Relaxed structures: Cmce Ba2PdF6(100) on P63/mmc BaAgP(10-10)

2 cells of Ba2PdF6(100) on 2 of BaAgP(10-10), with [011] along [0001]; the film is strained by +3.3% and +2.1% in the plane and −2.8% along its normal. The learned potential PET-MAD placed the film on the substrate, for up to three pairs of terminations. DFT then relaxed up to 6 Å on each side of the interface, with the rest of the substrate held and the rest of the film rigid, and the same atoms of each slab alone.

The interface (24 Ag, 48 Ba, 72 F, 24 P and 12 Pd atoms), relaxed in r2SCAN+rVV10:
180
Lattice="0 8.8647 0 -8.9675 0 0 0 0 61.44" pbc="T T F"
Ag -6.724 6.646 6.599
Ag -2.241 6.646 6.599
P -8.966 6.645 7.564
P -4.482 6.645 7.564
Ba -6.721 0.033 8.879
Ba -2.237 0.033 8.879
Ba -6.726 4.402 8.881
Ba -2.243 4.402 8.881
P -4.483 2.22 10.105
P 0 2.22 10.105
Ag -4.485 6.648 10.139
Ag -0.002 6.648 10.139
P -6.727 6.653 11.408
P -2.243 6.653 11.408
Ag -6.721 2.215 11.456
Ag -2.237 2.215 11.456
Ba -4.484 0 12.734
Ba 0 0 12.734
Ba -4.484 4.432 12.734
Ba 0 4.432 12.734
P -6.726 2.216 14.028
P -2.242 2.216 14.028
Ag -6.726 6.649 14.028
Ag -2.242 6.649 14.028
Ag -4.484 2.216 15.323
Ag 0 2.216 15.323
P -4.484 6.649 15.323
P 0 6.649 15.323
Ba -6.726 0 16.617
Ba -2.242 0 16.617
Ba -6.726 4.432 16.617
Ba -2.242 4.432 16.617
P -4.484 2.216 17.912
P 0 2.216 17.912
Ag -4.484 6.649 17.912
Ag 0 6.649 17.912
Ag -6.726 2.216 19.206
Ag -2.242 2.216 19.206
P -6.726 6.649 19.206
P -2.242 6.649 19.206
Ba -4.484 0 20.5
Ba 0 0 20.5
Ba -4.484 4.432 20.5
Ba 0 4.432 20.5
P -6.726 2.216 21.795
P -2.242 2.216 21.795
Ag -6.726 6.649 21.795
Ag -2.242 6.649 21.795
Ag -4.484 2.216 23.089
Ag 0 2.216 23.089
P -4.484 6.649 23.089
P 0 6.649 23.089
Ba -6.726 0 24.383
Ba -2.242 0 24.383
Ba -6.726 4.432 24.383
Ba -2.242 4.432 24.383
P -4.485 2.156 25.655
P -0.003 2.155 25.659
Ag -4.486 6.778 25.69
Ag -0.001 6.764 25.685
P -2.244 6.652 26.849
P -6.728 6.657 26.853
Ag -6.727 2.041 27.016
Ag -2.246 2.045 27.023
Ba -8.963 4.452 28
Ba -4.485 4.46 27.968
Ba -0.03 8.33 28.909
Ba -4.514 8.31 28.998
P -6.74 2.487 29.539
P -2.232 2.512 29.546
F -4.493 5.923 30.083
F -8.955 5.956 30.089
Ag -4.483 2.445 30.381
F -2.256 7.976 30.401
Ag -0.002 2.448 30.451
F -6.82 7.966 30.495
Ba -2.221 5.481 31.54
Ba -6.699 5.476 31.571
F -4.499 8.397 32.281
Ba -6.673 0.812 32.492
Ba -2.317 0.777 32.504
F -8.939 4.593 32.788
F -0.957 7.451 32.764
F -5.784 3.249 32.88
F -0.014 1.741 32.98
F -2.892 3.292 32.973
F -4.423 5.746 33.01
F -7.176 7.277 33.41
Pd -4.392 7.422 34.152
Pd -4.376 3.227 34.323
Pd -8.885 3.271 34.317
Pd -8.866 7.49 34.458
F -4.391 0.323 35.223
F -1.591 7.685 35.505
F -5.852 3.13 35.667
F -8.809 4.747 35.664
F -8.811 1.88 35.777
F -2.987 3.139 35.766
F -4.325 6.356 35.884
F -7.773 7.611 36.106
Ba -6.555 0.94 36.999
Ba -2.07 0.941 36.998
Ba -6.554 5.373 36.998
Ba -2.071 5.373 36.999
F -8.833 0.906 38.476
F -4.28 0.974 38.477
F -6.59 3.123 38.486
F -2.037 3.19 38.486
F -4.349 5.338 38.476
F -8.764 5.406 38.477
F -6.521 7.623 38.486
F -2.106 7.555 38.486
Ba -8.797 3.159 39.963
Ba -4.311 3.157 39.963
Ba -8.795 7.589 39.963
Ba -4.313 7.591 39.963
F -7.965 0.944 41.233
F -5.141 0.943 41.241
F -2.075 2.349 41.235
F -6.547 3.971 41.228
F -3.481 5.376 41.233
F -0.657 5.375 41.241
F -6.559 6.782 41.235
F -2.063 8.403 41.228
Pd -6.557 0.945 42.624
Pd -2.07 0.94 42.623
Pd -6.554 5.373 42.623
Pd -2.073 5.377 42.624
F -7.971 0.94 44.008
F -5.149 0.938 44.013
F -2.075 2.344 44.018
F -6.549 3.965 44.011
F -3.487 5.373 44.008
F -0.665 5.37 44.013
F -6.559 6.776 44.018
F -2.065 8.397 44.011
Ba -8.796 3.157 45.282
Ba -4.313 3.156 45.283
Ba -8.796 7.589 45.283
Ba -4.312 7.589 45.282
F -8.832 0.907 46.77
F -4.279 0.974 46.771
F -6.591 3.122 46.76
F -2.038 3.19 46.761
F -4.348 5.339 46.77
F -8.763 5.406 46.771
F -6.522 7.622 46.761
F -2.107 7.555 46.76
Ba -6.553 0.941 48.248
Ba -2.071 0.943 48.247
Ba -6.555 5.375 48.247
Ba -2.07 5.373 48.248
F -4.317 0.133 49.519
F -8.789 1.754 49.513
F -5.723 3.16 49.518
F -2.899 3.159 49.525
F -8.801 4.565 49.519
F -4.305 6.187 49.513
F -7.383 7.591 49.525
F -1.239 7.593 49.518
Pd -8.794 3.156 50.919
Pd -4.316 3.155 50.89
Pd -8.799 7.587 50.89
Pd -4.311 7.588 50.919
F -4.311 0.163 52.309
F -8.793 1.712 52.305
F -5.724 3.15 52.258
F -2.913 3.146 52.266
F -8.795 4.596 52.309
F -4.309 6.145 52.305
F -7.397 7.578 52.266
F -1.241 7.582 52.258
Ba -6.554 0.934 53.589
Ba -2.069 0.932 53.594
Ba -6.553 5.364 53.594
Ba -2.071 5.366 53.589
F -6.763 3.146 54.764
F -1.837 3.15 54.756
F -6.321 7.582 54.756
F -2.279 7.578 54.764

The strained slab of Cmce Ba2PdF6(100) alone (24 Ba, 72 F and 12 Pd atoms), relaxed in r2SCAN+rVV10:
108
Lattice="0 8.8647 0 -8.9675 0 0 0 0 38.4" pbc="T T F"
F -6.917 3.126 7.09
F -6.243 7.56 7.094
F -2.202 3.118 7.391
F -1.992 7.55 7.389
Ba -6.585 0.911 8.197
Ba -6.584 5.343 8.196
Ba -2.098 0.901 8.534
Ba -2.103 5.335 8.533
F -5.404 3.126 9.383
F -7.77 7.556 9.382
F -4.424 0.13 9.497
F -8.745 1.694 9.498
F -8.746 4.56 9.492
F -4.422 6.128 9.495
F -2.692 3.114 10.155
F -1.516 7.553 10.152
Pd -8.791 3.13 10.882
Pd -4.381 7.561 10.883
Pd -4.424 3.127 11.093
Pd -8.752 7.559 11.091
F -6.127 3.137 12.111
F -7.05 7.562 12.11
F -4.316 0.082 12.284
F -8.859 1.746 12.284
F -8.863 4.521 12.278
F -4.312 6.172 12.28
F -3.44 3.129 12.797
F -0.769 7.565 12.794
Ba -6.588 0.915 13.599
Ba -2.103 0.916 13.598
Ba -6.587 5.348 13.598
Ba -2.104 5.348 13.599
F -8.866 0.881 15.076
F -4.313 0.949 15.076
F -6.623 3.098 15.086
F -2.07 3.166 15.086
F -4.382 5.314 15.076
F -8.797 5.382 15.076
F -2.139 7.53 15.086
F -6.554 7.598 15.086
Ba -8.83 3.134 16.563
Ba -4.345 3.132 16.563
Ba -8.829 7.565 16.563
Ba -4.346 7.566 16.563
F -7.998 0.919 17.833
F -5.174 0.918 17.84
F -2.108 2.324 17.835
F -6.58 3.946 17.828
F -3.514 5.351 17.833
F -0.691 5.35 17.84
F -6.592 6.757 17.835
F -2.096 8.378 17.828
Pd -6.59 0.92 19.224
Pd -2.104 0.916 19.223
Pd -6.587 5.348 19.223
Pd -2.107 5.353 19.224
F -8.004 0.915 20.608
F -5.182 0.913 20.613
F -2.109 2.319 20.618
F -6.582 3.94 20.611
F -3.521 5.348 20.608
F -0.698 5.346 20.613
F -6.592 6.752 20.618
F -2.099 8.372 20.611
Ba -8.829 3.132 21.883
Ba -4.346 3.132 21.883
Ba -8.83 7.564 21.883
Ba -4.345 7.564 21.883
F -8.865 0.882 23.37
F -4.312 0.949 23.371
F -6.624 3.097 23.36
F -2.071 3.165 23.361
F -4.381 5.314 23.37
F -8.796 5.382 23.371
F -2.14 7.53 23.36
F -6.555 7.598 23.361
Ba -6.587 0.916 24.848
Ba -2.105 0.918 24.847
Ba -2.103 5.348 24.848
Ba -6.588 5.35 24.847
F -4.35 0.108 26.119
F -8.822 1.73 26.112
F -5.756 3.135 26.117
F -2.933 3.134 26.125
F -8.834 4.54 26.119
F -4.338 6.162 26.112
F -7.416 7.566 26.125
F -1.272 7.568 26.117
Pd -8.828 3.131 27.519
Pd -4.349 3.13 27.49
Pd -8.832 7.562 27.49
Pd -4.344 7.563 27.519
F -4.344 0.138 28.909
F -8.826 1.688 28.905
F -5.758 3.125 28.858
F -2.947 3.121 28.865
F -8.828 4.571 28.909
F -4.342 6.12 28.905
F -7.431 7.553 28.865
F -1.274 7.557 28.858
Ba -6.588 0.909 30.189
Ba -2.103 0.907 30.194
Ba -6.586 5.339 30.194
Ba -2.104 5.341 30.189
F -6.796 3.121 31.364
F -1.871 3.125 31.356
F -6.354 7.557 31.356
F -2.312 7.553 31.364
